Relaxed structures from a DFT study of a vacancy of O next to a vacancy of O in HfO2 (P21/c); on the O site with 4 Hf at a mean 2.20 Å and the O site with 4 Hf at a mean 2.20 Å

They can include metastable forms, forms that only their symmetry keeps from distorting, and reference structures, such as a clean host or a free molecule. Many lattices were held, and may come from another functional. Learned potentials proposed many of the starting structures, and made any amorphous part.

A supercell with the defect (48 Hf and 94 O atoms, charge -1, net moment 1 μB), relaxed in HSE06:
142
Lattice="-4.2489 10.3633 -5.2169 4.2489 10.3633 5.2169 11.0918 -5.1816 -5.2374" pbc="T T T"
Hf 7.682 5.362 -9.031
O 6.164 6.511 -8.001
O 6.655 3.84 -7.771
O 6.649 9.027 -7.725
O 8.487 0.87 -7.043
O 3.371 6.063 -7.034
O 8.469 6.051 -7.043
O 8.479 11.227 -7.049
Hf 5.085 4.965 -6.778
Hf 5.088 10.151 -6.753
Hf 7.305 2.372 -6.331
Hf 7.321 7.542 -6.339
Hf 2.191 7.556 -6.304
O 9.019 -1.727 -6.037
O 3.901 3.476 -6.015
O 9.022 3.456 -6.044
O -1.186 8.641 -6.033
O 3.906 8.65 -6.028
O 9.028 8.647 -6.038
O 10.853 1.242 -5.353
O 5.742 6.441 -5.363
O 10.855 6.441 -5.354
O 10.864 11.647 -5.354
O 5.739 1.261 -5.349
O 0.629 6.431 -5.335
O 0.627 11.615 -5.337
O 5.731 11.627 -5.347
O 6.219 3.928 -5.133
O 1.116 9.106 -5.108
O 6.215 9.114 -5.114
O 8.045 12.078 -4.452
O 8.049 1.721 -4.44
O 2.938 6.898 -4.423
O 8.047 6.903 -4.434
O -2.221 12.105 -4.397
O 2.938 12.078 -4.427
Hf 9.769 2.809 -4.156
Hf 9.77 7.985 -4.155
Hf 9.775 13.231 -4.169
Hf 9.755 -2.386 -4.145
Hf 4.649 2.808 -4.148
Hf -0.461 7.998 -4.135
Hf 4.655 7.992 -4.147
Hf -0.489 13.169 -4.141
Hf 4.653 13.169 -4.147
Hf 6.879 0.22 -3.709
Hf 11.981 0.205 -3.716
Hf 1.755 5.394 -3.69
Hf 6.872 5.401 -3.713
Hf 12.017 5.387 -3.691
Hf 1.758 10.58 -3.695
Hf 6.882 10.59 -3.713
Hf 11.983 10.597 -3.712
Hf 6.862 15.763 -3.697
O 8.594 -0.862 -3.424
O 3.47 4.302 -3.409
O 8.586 4.307 -3.428
O -1.641 9.486 -3.433
O 3.477 9.49 -3.412
O 8.591 9.489 -3.427
O 8.523 14.634 -3.381
O 3.473 14.67 -3.417
O 5.32 1.335 -2.739
O 10.425 1.335 -2.742
O 0.194 6.52 -2.723
O 5.31 6.516 -2.742
O 10.42 6.512 -2.739
O 0.194 11.697 -2.729
O 5.307 11.697 -2.728
O 10.428 11.697 -2.737
O 5.3 16.881 -2.727
O 5.792 -1.336 -2.511
O 0.664 3.847 -2.501
O 5.785 3.848 -2.509
O 10.898 3.847 -2.509
O 0.671 9.032 -2.5
O 5.782 9.028 -2.496
O 10.899 9.025 -2.515
O 0.667 14.209 -2.496
O 5.772 14.209 -2.499
O 2.569 0.911 -1.857
O 7.618 0.875 -1.821
O 2.501 6.055 -1.812
O 7.615 6.054 -1.826
O 12.732 6.058 -1.805
O 2.505 11.238 -1.81
O 7.621 11.243 -1.829
O 2.498 16.406 -1.814
Hf 4.23 -0.218 -1.541
Hf -0.891 4.948 -1.526
Hf 4.21 4.955 -1.525
Hf 9.334 4.965 -1.543
Hf 4.219 10.143 -1.525
Hf -0.926 10.158 -1.547
Hf 9.337 10.151 -1.548
Hf -0.889 15.34 -1.522
Hf 4.213 15.324 -1.528
Hf 1.317 2.313 -1.069
Hf 6.439 2.376 -1.091
Hf 11.581 2.376 -1.097
Hf 11.553 7.547 -1.104
Hf 1.322 7.56 -1.083
Hf 6.437 7.552 -1.091
Hf 1.322 12.735 -1.082
Hf 6.442 12.737 -1.089
Hf 1.337 17.93 -1.093
O 13.313 3.439 -0.842
O 3.047 3.467 -0.785
O 8.154 3.467 -0.811
O 3.044 8.642 -0.804
O 8.154 8.647 -0.815
O 3.042 13.824 -0.798
O 4.877 6.431 -0.124
O 9.976 6.439 -0.131
O 4.872 11.617 -0.105
O 0.227 3.898 0.116
O 5.361 3.918 0.109
O 10.466 3.93 0.099
O 0.236 9.103 0.116
O 5.349 9.103 0.125
O 10.463 9.113 0.097
O 0.238 14.303 0.114
O 5.352 14.283 0.111
O 2.064 6.897 0.8
O 7.186 6.895 0.79
O 12.278 6.904 0.794
O 2.069 12.089 0.806
O 7.19 12.07 0.777
O 2.074 17.271 0.798
Hf 3.771 8.002 1.101
Hf 8.901 7.989 1.066
Hf 3.786 13.173 1.093
Hf 6.004 5.394 1.516
Hf 6.006 10.58 1.539
O 2.613 4.318 1.812
O 2.622 9.494 1.804
O 7.721 9.481 1.796
O 2.605 14.675 1.805
O 4.442 6.517 2.487
O 4.437 11.704 2.533
O 4.927 9.033 2.762
Hf 3.41 10.182 3.793
